Relaxed structures: Pnnm Zr2Se(100) on F-43m ZnS(110)

1 cell of Zr2Se(100) on 3 of ZnS(110), with [001] along [1-10]; the film is strained by +5.0% and +1.8% in the plane and −2.6% along its normal. The learned potential PET-MAD placed the film on the substrate, for up to three pairs of terminations. DFT then relaxed up to 6 Å on each side of the interface, with the rest of the substrate held and the rest of the film rigid, and the same atoms of each slab alone.

The interface (30 S, 12 Se, 30 Zn and 24 Zr atoms), relaxed in r2SCAN+rVV10:
96
Lattice="3.7975 0 0 0 16.1114 0 0 0 44.8" pbc="T T F"
S 3.796 4.121 7.145
S 3.796 9.491 7.145
S 3.796 14.861 7.145
Zn 1.896 3.067 7.71
Zn 1.896 8.438 7.71
Zn 1.896 13.809 7.71
Zn 0.002 5.366 9.085
Zn 0.002 10.737 9.085
Zn 0.002 16.107 9.085
S 1.9 1.343 9.187
S 1.9 6.714 9.187
S 1.9 12.084 9.187
S 0.001 4.047 11.044
S 0.001 9.418 11.044
S 0.001 14.788 11.044
Zn 1.9 2.696 11.093
Zn 1.9 8.066 11.093
Zn 1.9 13.437 11.093
Zn 0 0 12.963
S 1.899 1.343 12.963
Zn 0 5.37 12.963
S 1.899 6.713 12.963
Zn 0 10.741 12.963
S 1.899 12.084 12.963
Zn 1.899 2.685 14.862
S 0 4.028 14.862
Zn 1.899 8.056 14.862
S 0 9.398 14.862
Zn 1.899 13.426 14.862
S 0 14.769 14.862
Zn 0 0 16.761
S 1.899 1.343 16.761
Zn 0 5.37 16.761
S 1.899 6.713 16.761
Zn 0 10.741 16.761
S 1.899 12.084 16.761
Zn 1.899 2.685 18.66
S 0 4.028 18.66
Zn 1.899 8.056 18.66
S 0 9.398 18.66
Zn 1.899 13.426 18.66
S 0 14.769 18.66
Zn 0.001 0.098 20.496
Zn 0 10.819 20.471
S 1.899 1.378 20.649
Zn 0 5.294 20.593
S 1.899 6.691 20.551
S 1.899 12.138 20.555
Zn 1.899 8.227 22.347
Zn 1.899 13.605 22.327
S 0 3.706 22.402
S 0 9.591 22.396
S 0.001 14.902 22.455
Zn 1.899 2.438 22.932
Zn 0.001 5.418 23.819
S 1.899 6.619 23.974
Zn 0.001 11.123 24.193
S 1.9 12.572 24.491
Zn 0.002 15.092 24.795
S 1.899 1.701 25.265
Se 0.001 8.639 25.607
Se 0 4.848 26.271
Zr 1.899 10.499 26.295
Zr 1.899 6.973 26.696
Zr 1.899 13.979 26.847
Zr 0.001 0.665 27.004
Zr 1.899 3.233 27.377
Se 0.001 12.059 27.57
Zr 0.001 9.09 28.258
Zr 0.001 5.616 28.915
Se 0 2.649 29.315
Zr 1.899 11.494 29.514
Zr 0 14.166 29.455
Zr 1.898 0.56 29.776
Zr 1.899 7.766 30.436
Se 0.001 9.823 30.799
Zr 1.9 4.099 30.948
Se 1.898 14.154 31.476
Se 0 6.089 31.603
Zr 0.003 12.16 32.126
Se 1.894 1.761 32.359
Zr 3.793 15.803 32.751
Zr 0.002 8.598 33.191
Zr 3.795 3.373 33.647
Zr 1.899 6.072 33.62
Se 1.9 10.701 33.677
Zr 1.899 13.619 34.204
Zr 1.895 0.985 34.945
Zr 3.797 11.456 35.521
Zr 1.896 8.58 35.596
Se 1.895 3.963 35.68
Zr 3.794 6.089 35.96
Zr 3.795 14.958 36.404
Zr 3.794 2.273 36.82
Se 1.897 12.924 36.919
Se 1.896 0.465 37.7

The strained slab of Pnnm Zr2Se(100) alone (12 Se and 24 Zr atoms), relaxed in r2SCAN+rVV10:
36
Lattice="3.7975 0 0 0 16.1114 0 0 0 25.6" pbc="T T F"
Se 0.001 8.552 6.611
Se 0.001 4.905 7.373
Zr 1.9 10.361 7.518
Zr 1.9 6.921 7.945
Zr 1.9 14.167 8.323
Zr 0.001 0.537 8.711
Zr 1.9 3.393 8.736
Se 0.002 12.003 8.735
Zr 0.001 9.075 9.39
Zr 0.002 5.575 10.122
Se 0.001 2.698 10.64
Zr 1.9 11.433 10.719
Zr 0.001 14.162 10.696
Zr 1.899 0.571 11.129
Zr 1.9 7.779 11.606
Se 0.002 9.818 12.001
Zr 1.901 4.125 12.202
Se 1.899 14.18 12.731
Se 0.001 6.114 12.857
Zr 0.003 12.185 13.38
Se 1.895 1.787 13.614
Zr 3.793 15.829 14.005
Zr 0.003 8.623 14.445
Zr 3.796 3.398 14.901
Zr 1.899 6.098 14.875
Se 1.901 10.727 14.931
Zr 1.9 13.645 15.458
Zr 1.896 1.01 16.199
Zr 1.897 8.605 16.85
Zr 0 11.482 16.775
Se 1.895 3.988 16.934
Zr 3.795 6.114 17.214
Zr 3.796 14.983 17.658
Zr 3.795 2.298 18.075
Se 1.898 12.95 18.173
Se 1.897 0.491 18.954
